Relaxed structures from a DFT study of Al on W's site at the 1/2⟨111⟩ screw dislocation in W (Im-3m)

They can include metastable forms and reference structures, such as a clean host or a free molecule. Learned potentials proposed many of the starting structures, and made any amorphous part.

The defect in the dipole's cell (AlW692), relaxed in PBEsol with the first 510 atoms held:
693
Lattice="27.0911 -24.573 1.3645 27.0911 24.573 -1.3645 0 0 8.1959" pbc="T T T"
W 27.739 21.22 -1.048
W 14.846 12.286 -0.56
W 38.057 12.286 -0.622
W 18.725 10.058 -0.394
W 18.725 14.513 -0.394
W 34.188 14.516 -0.444
W 18.73 5.598 -0.292
W 22.596 7.825 -0.271
W 30.321 7.82 -0.297
W 26.46 10.053 -0.285
W 22.595 12.285 -0.315
W 30.324 12.285 -0.341
W 26.46 14.517 -0.285
W 22.596 16.746 -0.27
W 30.321 16.75 -0.297
W 26.457 5.587 -0.202
W 26.457 18.983 -0.201
W 30.312 21.222 -0.164
W 18.73 1.13 -0.056
W 9.648 3.382 -0.082
W 22.593 3.359 -0.137
W 26.447 1.117 -0.048
W 26.448 23.455 -0.047
W 9.663 7.834 0.073
W 18.719 -3.354 0.215
W 14.889 -1.138 0.218
W 13.558 5.616 0.33
W 13.552 10.061 0.293
W 4.501 -1.111 0.377
W 50.966 -1.122 0.412
W 36.767 14.515 0.355
W 14.84 -5.6 0.491
W 8.349 1.134 0.536
W 17.436 7.83 0.506
W 17.432 12.285 0.46
W 32.9 12.285 0.502
W 32.897 16.749 0.546
W 38.052 -10.062 0.614
W 4.494 3.365 0.618
W 21.306 10.056 0.584
W 29.036 10.053 0.603
W 25.172 12.285 0.616
W 21.306 14.514 0.584
W 29.035 14.518 0.603
W 13.577 1.143 0.677
W 17.444 3.369 0.681
W 21.307 5.595 0.679
W 29.031 5.586 0.688
W 25.172 7.822 0.658
W 25.172 16.748 0.659
W 21.307 18.976 0.68
W 29.031 18.985 0.689
W 10.966 -7.831 0.756
W 10.956 -3.378 0.835
W 25.167 3.355 0.781
W 25.166 21.217 0.783
W 21.302 1.125 0.865
W 8.365 5.604 0.854
W 7.092 -5.594 1.009
W 29.011 -3.359 1.044
W 17.446 -1.116 1.026
W 25.157 -1.118 0.955
W 25.147 -18.984 1.107
W 25.147 -5.588 1.108
W 21.292 -3.351 1.072
W 12.257 3.415 1.137
W 12.257 7.837 1.137
W 32.874 -18.973 1.198
W 21.283 -16.751 1.203
W 29.008 -16.746 1.177
W 25.144 -14.517 1.191
W 21.28 -12.286 1.248
W 29.009 -12.286 1.222
W 25.144 -10.054 1.192
W 21.283 -7.821 1.204
W 29.009 -7.825 1.177
W 49.684 -3.36 1.23
W 7.067 -1.116 1.246
W 32.879 -14.514 1.3
W 32.879 -10.059 1.301
W 17.422 -5.593 1.263
W 16.141 10.059 1.327
W 35.477 12.286 1.317
W 16.141 14.512 1.328
W 17.416 -10.056 1.35
W 13.556 -3.378 1.437
W 3.211 1.126 1.408
W 16.149 5.603 1.419
W 35.476 16.746 1.351
W 13.547 -12.287 1.528
W 36.758 -12.287 1.467
W 13.547 -7.831 1.515
W 20.017 7.828 1.501
W 23.884 10.054 1.53
W 31.611 10.053 1.461
W 20.015 12.285 1.454
W 27.748 12.285 1.518
W 23.884 14.516 1.531
W 31.611 14.518 1.461
W 20.017 16.743 1.502
W 10.935 1.141 1.594
W 7.069 3.37 1.591
W 23.882 5.591 1.617
W 27.747 7.82 1.56
W 27.747 16.75 1.561
W 23.882 18.98 1.618
W 31.605 18.983 1.552
W 40.643 -10.062 1.658
W 16.163 1.133 1.737
W 20.019 3.365 1.655
W 27.739 3.351 1.683
W 27.739 21.22 1.684
W 9.673 -5.6 1.781
W 23.876 1.121 1.778
W 27.728 -23.452 1.859
W 20.012 -1.111 1.896
W 27.729 -1.121 1.861
W 10.956 5.617 1.943
W 23.865 -21.221 1.955
W 27.721 -18.98 2.021
W 27.722 -5.591 2.021
W 23.865 -3.352 1.955
W 23.857 -16.751 2.078
W 31.587 -16.744 2.137
W 27.72 -14.516 2.108
W 23.856 -12.286 2.12
W 27.72 -10.055 2.108
W 23.857 -7.821 2.079
W 31.587 -7.828 2.138
W 19.999 -5.588 2.088
W 5.793 -3.355 2.058
W 16.145 -3.365 2.138
W 9.624 -1.138 2.056
W 38.057 12.286 2.11
W 19.993 -14.518 2.177
W 31.589 -12.286 2.185
W 19.993 -10.054 2.177
W 1.929 -1.114 2.218
W 14.85 7.834 2.201
W 14.846 12.286 2.172
W 35.463 -14.513 2.311
W 16.127 -12.286 2.321
W 35.463 -10.06 2.311
W 16.128 -7.826 2.288
W 5.783 1.13 2.329
W 52.247 1.117 2.321
W 18.725 10.058 2.338
W 18.725 14.513 2.338
W 34.188 14.516 2.288
W 14.865 3.382 2.354
W 18.73 5.598 2.44
W 30.321 7.82 2.435
W 26.46 10.053 2.447
W 22.595 12.285 2.417
W 30.324 12.285 2.391
W 26.46 14.517 2.447
W 30.321 16.75 2.435
W 39.348 -12.287 2.501
W 12.256 -10.059 2.502
W 12.257 -5.603 2.502
W 12.258 -1.144 2.499
W 26.457 5.587 2.53
W 22.596 7.825 2.461
W 22.596 16.746 2.462
W 26.457 18.983 2.531
W 9.648 3.382 2.65
W 22.593 3.359 2.595
W 30.312 21.222 2.568
W 18.73 1.13 2.676
W 26.447 1.117 2.684
W 26.448 23.455 2.685
W 22.584 -1.114 2.787
W 9.663 7.834 2.805
W 26.437 -21.217 2.856
W 8.368 -3.366 2.867
W 18.719 -3.354 2.947
W 26.438 -3.355 2.857
W 22.573 -18.986 2.95
W 30.297 -18.976 2.959
W 26.432 -16.749 2.979
W 22.568 -14.518 3.035
W 26.432 -12.285 3.023
W 22.568 -10.053 3.035
W 26.432 -7.823 2.98
W 22.573 -5.587 2.95
W 30.297 -5.596 2.959
W 14.889 -1.138 2.95
W 13.552 10.061 3.025
W 34.168 -16.743 3.132
W 30.298 -14.515 3.054
W 18.704 -12.286 3.137
W 30.298 -10.057 3.055
W 18.707 -7.823 3.093
W 4.501 -1.111 3.109
W 50.966 -1.122 3.144
W 13.558 5.616 3.062
W 36.767 14.515 3.087
W 34.172 -12.286 3.178
W 14.84 -5.6 3.223
W 17.436 7.83 3.238
W 17.432 12.285 3.192
W 32.9 12.285 3.234
W 38.052 -14.512 3.345
W 14.837 -10.058 3.283
W 38.052 -10.062 3.346
W 8.349 1.134 3.268
W 21.306 10.056 3.316
W 29.036 10.053 3.335
W 25.172 12.285 3.348
W 21.306 14.514 3.316
W 29.035 14.518 3.335
W 32.897 16.749 3.278
W 13.577 1.143 3.409
W 4.494 3.365 3.35
W 17.444 3.369 3.413
W 21.307 5.595 3.411
W 29.031 5.586 3.42
W 25.172 7.822 3.39
W 25.172 16.748 3.391
W 21.307 18.976 3.412
W 29.031 18.985 3.421
W 10.966 -7.831 3.488
W 25.167 3.355 3.513
W 25.166 21.217 3.515
W 10.956 -3.378 3.567
W 21.302 1.125 3.597
W 8.365 5.604 3.586
W 7.092 -5.594 3.741
W 25.157 -1.118 3.687
W 29.011 -21.213 3.774
W 25.147 -18.984 3.839
W 25.147 -5.588 3.84
W 21.292 -3.351 3.804
W 29.011 -3.359 3.776
W 17.446 -1.116 3.758
W 32.874 -18.973 3.93
W 21.283 -16.751 3.935
W 29.008 -16.746 3.909
W 25.144 -14.517 3.923
W 25.144 -10.054 3.924
W 21.283 -7.821 3.936
W 29.009 -7.825 3.909
W 12.257 3.415 3.869
W 12.257 7.837 3.869
W 32.879 -14.514 4.032
W 21.28 -12.286 3.98
W 29.009 -12.286 3.954
W 32.879 -10.059 4.033
W 17.422 -5.593 3.995
W 49.684 -3.36 3.962
W 7.067 -1.116 3.978
W 35.477 12.286 4.049
W 17.416 -10.056 4.082
W 3.211 1.126 4.14
W 16.141 10.059 4.059
W 16.141 14.512 4.06
W 35.476 16.746 4.083
W 36.758 -12.287 4.199
W 13.547 -7.831 4.247
W 13.556 -3.378 4.169
W 16.149 5.603 4.151
W 20.017 7.828 4.233
W 31.611 10.053 4.193
W 20.015 12.285 4.186
W 31.611 14.518 4.193
W 20.017 16.743 4.234
W 13.547 -12.287 4.26
W 10.935 1.141 4.326
W 7.069 3.37 4.323
W 23.882 5.591 4.349
W 27.747 7.82 4.292
W 23.884 10.054 4.262
W 27.748 12.285 4.25
W 23.884 14.516 4.263
W 27.747 16.75 4.293
W 31.605 18.983 4.283
W 40.643 -10.062 4.39
W 20.019 3.365 4.387
W 27.739 3.351 4.415
W 23.882 18.98 4.35
W 27.739 21.22 4.416
W 9.673 -5.6 4.513
W 16.163 1.133 4.469
W 23.876 1.121 4.51
W 27.728 -23.452 4.591
W 20.012 -1.111 4.628
W 27.729 -1.121 4.593
W 23.865 -21.221 4.687
W 23.865 -3.352 4.687
W 10.956 5.617 4.675
W 27.721 -18.98 4.753
W 23.857 -16.751 4.81
W 27.72 -14.516 4.84
W 27.72 -10.055 4.84
W 23.857 -7.821 4.811
W 19.999 -5.588 4.82
W 27.722 -5.591 4.753
W 5.793 -3.355 4.79
W 9.624 -1.138 4.788
W 38.057 12.286 4.842
W 31.587 -16.744 4.869
W 19.993 -14.518 4.909
W 23.856 -12.286 4.852
W 31.589 -12.286 4.917
W 19.993 -10.054 4.909
W 31.587 -7.828 4.87
W 16.145 -3.365 4.87
W 14.85 7.834 4.933
W 14.846 12.286 4.904
W 35.463 -14.513 5.043
W 35.463 -10.06 5.043
W 16.128 -7.827 5.02
W 1.929 -1.114 4.95
W 34.188 14.516 5.02
W 16.127 -12.286 5.053
W 5.783 1.13 5.061
W 52.247 1.117 5.053
W 14.865 3.382 5.086
W 18.725 10.058 5.07
W 22.595 12.285 5.149
W 30.324 12.285 5.123
W 18.725 14.513 5.07
W 39.348 -12.287 5.233
W 12.256 -10.059 5.234
W 12.257 -5.603 5.234
W 12.258 -1.144 5.231
W 18.73 5.598 5.172
W 22.596 7.825 5.193
W 30.321 7.82 5.167
W 26.46 10.053 5.179
W 26.46 14.517 5.179
W 22.596 16.746 5.194
W 30.321 16.75 5.167
W 22.593 3.359 5.327
W 26.457 5.587 5.262
W 26.457 18.983 5.263
W 30.312 21.222 5.3
W 18.73 1.13 5.408
W 26.447 1.117 5.416
W 9.648 3.382 5.382
W 26.448 23.455 5.417
W 22.584 -1.114 5.519
W 9.663 7.834 5.537
W 26.437 -21.217 5.588
W 8.368 -3.366 5.599
W 26.438 -3.355 5.589
W 22.573 -18.986 5.682
W 30.297 -18.976 5.691
W 26.432 -16.749 5.711
W 26.432 -7.823 5.712
W 22.573 -5.587 5.682
W 30.297 -5.596 5.691
W 18.719 -3.354 5.679
W 14.889 -1.138 5.682
W 22.568 -14.518 5.767
W 30.298 -14.515 5.786
W 26.432 -12.285 5.755
W 22.568 -10.053 5.767
W 30.298 -10.057 5.786
W 18.707 -7.823 5.825
W 4.501 -1.111 5.841
W 13.558 5.616 5.794
W 13.552 10.061 5.757
W 36.767 14.515 5.819
W 34.168 -16.743 5.864
W 18.704 -12.286 5.869
W 34.172 -12.286 5.91
W 50.966 -1.122 5.876
W 17.432 12.285 5.924
W 14.837 -10.058 6.015
W 14.84 -5.6 5.955
W 8.349 1.134 6
W 17.436 7.83 5.97
W 21.306 10.056 6.048
W 32.9 12.285 5.966
W 21.306 14.514 6.048
W 32.897 16.749 6.01
W 38.052 -14.512 6.077
W 38.052 -10.062 6.078
W 13.577 1.143 6.141
W 4.494 3.365 6.082
W 17.444 3.369 6.145
W 21.307 5.595 6.143
W 25.172 7.822 6.122
W 29.036 10.053 6.067
W 25.172 12.285 6.08
W 29.035 14.518 6.067
W 25.172 16.748 6.123
W 21.307 18.976 6.144
W 10.966 -7.831 6.22
W 25.167 3.355 6.245
W 29.031 5.586 6.152
W 29.031 18.985 6.153
W 25.166 21.217 6.247
W 10.956 -3.378 6.299
W 21.302 1.125 6.329
W 8.365 5.604 6.318
W 25.157 -1.118 6.419
W 29.011 -21.213 6.506
W 7.092 -5.594 6.473
W 21.292 -3.351 6.536
W 29.011 -3.359 6.508
W 17.446 -1.116 6.49
W 25.147 -18.984 6.571
W 29.008 -16.746 6.641
W 29.009 -7.825 6.641
W 25.147 -5.588 6.572
W 12.257 3.415 6.601
W 12.257 7.837 6.601
W 32.874 -18.973 6.662
W 21.283 -16.751 6.667
W 25.144 -14.517 6.655
W 21.28 -12.286 6.712
W 29.009 -12.286 6.686
W 25.144 -10.054 6.655
W 21.283 -7.821 6.668
W 17.422 -5.593 6.727
W 49.684 -3.36 6.693
W 7.067 -1.116 6.71
W 32.879 -14.514 6.764
W 17.416 -10.056 6.814
W 32.879 -10.059 6.765
W 16.141 10.059 6.791
W 35.477 12.286 6.781
W 16.141 14.512 6.792
W 35.476 16.746 6.815
W 36.758 -12.287 6.931
W 13.556 -3.378 6.901
W 3.211 1.126 6.872
W 16.149 5.603 6.883
W 31.611 10.053 6.925
W 20.015 12.285 6.918
W 31.611 14.518 6.926
W 13.547 -12.287 6.992
W 13.547 -7.831 6.979
W 20.017 7.828 6.965
W 27.747 7.82 7.024
W 23.884 10.054 6.994
W 27.748 12.285 6.982
W 23.884 14.516 6.995
W 20.017 16.743 6.966
W 27.747 16.75 7.025
W 31.605 18.983 7.016
W 40.643 -10.062 7.122
W 10.935 1.141 7.058
W 7.069 3.37 7.055
W 20.019 3.365 7.119
W 27.739 3.351 7.147
W 23.882 5.591 7.081
W 23.882 18.98 7.082
W 9.673 -5.6 7.245
W 16.163 1.133 7.201
W 23.876 1.121 7.242
W 27.728 -23.452 7.323
W 27.729 -1.121 7.325
W 23.865 -21.221 7.419
W 23.865 -3.352 7.419
W 20.012 -1.111 7.36
W 10.956 5.617 7.407
W 27.721 -18.98 7.485
W 23.857 -16.751 7.542
W 23.857 -7.821 7.543
W 27.722 -5.591 7.485
W 5.793 -3.355 7.522
W 9.624 -1.138 7.52
W 31.587 -16.744 7.601
W 19.993 -14.518 7.641
W 27.72 -14.516 7.572
W 23.856 -12.286 7.584
W 31.589 -12.286 7.649
W 19.993 -10.054 7.641
W 27.72 -10.055 7.572
W 31.587 -7.828 7.602
W 19.999 -5.588 7.552
W 16.145 -3.365 7.602
W 1.929 -1.114 7.682
W 14.85 7.834 7.665
W 35.463 -14.513 7.775
W 16.127 -12.286 7.785
W 35.463 -10.06 7.775
W 16.128 -7.827 7.752
W 5.783 1.13 7.793
W 52.247 1.117 7.785
W 14.865 3.382 7.819
W 39.348 -12.287 7.966
W 12.256 -10.059 7.966
W 12.257 -5.603 7.966
W 12.258 -1.144 7.963
W 26.437 -21.217 8.32
W 8.368 -3.366 8.331
W 26.438 -3.355 8.321
W 22.584 -1.114 8.251
W 22.573 -18.986 8.414
W 30.297 -18.976 8.423
W 26.432 -16.749 8.443
W 26.432 -7.823 8.444
W 22.573 -5.587 8.414
W 30.297 -5.596 8.423
W 22.568 -14.518 8.499
W 30.298 -14.515 8.518
W 26.432 -12.285 8.487
W 22.568 -10.053 8.499
W 30.298 -10.057 8.519
W 34.168 -16.743 8.596
W 18.704 -12.286 8.601
W 34.172 -12.286 8.642
W 18.707 -7.823 8.557
W 14.837 -10.058 8.748
W 38.052 -14.512 8.809
W 29.011 -21.213 9.238
W 34.189 10.054 -0.441
W 30.312 3.35 -0.16
W 44.513 5.591 -0.111
W 40.667 3.366 0.048
W 40.637 7.824 0.149
W 34.161 -3.369 0.234
W 38.046 -1.103 0.237
W 47.11 -3.366 0.286
W 43.257 -1.133 0.354
W 36.767 5.591 0.422
W 36.768 10.055 0.357
W 47.104 1.11 0.524
W 32.899 7.821 0.55
W 38.047 -5.611 0.579
W 36.718 1.137 0.736
W 32.883 3.35 0.703
W 43.25 3.366 0.75
W 47.09 5.588 0.719
W 41.94 -7.832 0.834
W 29.019 1.113 0.856
W 43.217 7.823 0.918
W 41.952 -3.369 0.99
W 32.875 -1.131 0.974
W 45.82 -5.6 1.072
Al 39.348 1.176 1.136
W 39.348 5.598 1.137
W 39.348 10.056 1.137
W 32.875 -5.598 1.202
W 17.416 -14.517 1.349
W 36.743 -3.369 1.284
W 45.82 -1.131 1.3
W 36.756 -7.832 1.439
W 49.676 1.113 1.418
W 35.479 7.822 1.356
W 41.978 1.137 1.538
W 35.445 3.366 1.524
W 45.812 3.351 1.572
W 31.606 5.587 1.556
W 40.649 -5.612 1.695
W 31.592 1.11 1.75
W 44.526 -7.83 1.87
W 35.439 -1.133 1.921
W 41.928 5.591 1.852
W 41.928 10.056 1.917
W 31.586 -3.365 1.988
W 44.534 -3.369 2.041
W 40.65 -1.101 2.037
W 38.058 7.824 2.125
W 35.458 -5.599 2.223
W 48.394 -1.128 2.228
W 38.029 3.366 2.225
W 34.188 10.055 2.29
W 44.53 1.113 2.374
W 48.383 3.35 2.435
W 34.182 5.59 2.386
W 39.348 -7.835 2.502
W 39.349 -3.406 2.505
W 34.149 1.112 2.633
W 30.312 3.35 2.572
W 44.512 5.592 2.621
W 43.237 -5.601 2.782
W 30.302 -1.127 2.778
W 40.629 3.343 2.772
W 40.637 7.825 2.88
W 34.162 -3.369 2.963
W 47.109 -3.366 3.018
W 38.023 -1.129 2.969
W 18.706 -16.751 3.09
W 34.169 -7.829 3.135
W 43.249 -1.136 3.084
W 36.767 10.056 3.089
W 36.761 5.599 3.158
W 38.047 -5.61 3.308
W 47.105 1.109 3.255
W 32.898 7.822 3.282
W 32.881 3.352 3.437
W 36.695 1.133 3.468
W 43.236 3.363 3.487
W 47.09 5.588 3.45
W 41.941 -7.834 3.565
W 29.02 1.113 3.587
W 41.954 -3.375 3.713
W 32.872 -1.131 3.707
W 43.218 7.824 3.651
W 45.82 -5.601 3.804
W 32.875 -5.599 3.934
W 39.311 1.15 3.915
W 39.346 5.597 3.869
W 39.348 10.056 3.87
W 36.741 -3.376 4.019
W 45.82 -1.131 4.029
W 17.415 -14.518 4.08
W 35.478 7.824 4.089
W 36.755 -7.832 4.172
W 49.675 1.113 4.15
W 41.973 1.128 4.276
W 35.454 3.362 4.255
W 45.808 3.351 4.301
W 31.605 5.587 4.289
W 40.649 -5.615 4.427
W 31.591 1.109 4.485
W 44.526 -7.831 4.602
W 41.927 5.589 4.575
W 41.927 10.057 4.649
W 31.587 -3.364 4.72
W 35.436 -1.139 4.657
W 44.533 -3.371 4.773
W 40.669 -1.147 4.762
W 38.057 7.825 4.857
W 35.458 -5.601 4.955
W 48.394 -1.128 4.96
W 38.039 3.381 4.951
W 34.189 10.055 5.022
W 44.536 1.112 5.104
W 34.183 5.592 5.119
W 39.347 -7.837 5.234
W 39.348 -3.417 5.234
W 48.383 3.351 5.166
W 30.312 3.351 5.304
W 34.16 1.111 5.367
W 44.512 5.593 5.352
W 43.237 -5.602 5.514
W 30.301 -1.127 5.51
W 40.658 3.381 5.518
W 40.638 7.825 5.613
W 34.163 -3.371 5.698
W 47.109 -3.365 5.75
W 38.027 -1.15 5.709
W 18.707 -16.75 5.821
W 43.26 -1.14 5.814
W 36.768 10.056 5.822
W 34.169 -7.83 5.867
W 36.769 5.588 5.895
W 38.046 -5.614 6.042
W 47.105 1.109 5.985
W 32.897 7.822 6.014
W 36.723 1.127 6.193
W 32.887 3.35 6.169
W 43.242 3.363 6.215
W 47.09 5.589 6.182
W 41.94 -7.833 6.298
W 29.02 1.113 6.32
W 32.876 -1.131 6.441
W 43.218 7.825 6.381
W 45.82 -5.601 6.536
W 41.954 -3.376 6.451
W 39.385 1.149 6.555
W 39.349 5.597 6.601
W 39.348 10.056 6.601
W 32.875 -5.599 6.666
W 17.415 -14.517 6.813
W 36.742 -3.375 6.757
W 45.823 -1.132 6.764
W 35.478 7.823 6.819
W 36.755 -7.833 6.904
W 49.675 1.113 6.882
W 42.001 1.132 7.002
W 35.46 3.362 6.983
W 45.815 3.353 7.034
W 31.606 5.586 7.021
W 40.648 -5.611 7.161
W 31.591 1.11 7.215
W 44.526 -7.83 7.333
W 41.934 5.599 7.312
W 35.447 -1.136 7.386
W 41.928 10.056 7.381
W 31.586 -3.365 7.452
W 44.534 -3.369 7.508
W 40.674 -1.127 7.502
W 38.058 7.825 7.59
W 35.458 -5.6 7.688
W 48.393 -1.128 7.692
W 38.067 3.343 7.698
W 44.547 1.113 7.837
W 34.183 5.591 7.85
W 48.384 3.35 7.899
W 39.347 -7.835 7.966
W 39.346 -3.406 7.963
W 34.165 1.112 8.097
W 43.237 -5.6 8.247
W 30.302 -1.127 8.242
W 18.706 -16.75 8.554
W 34.169 -7.829 8.599
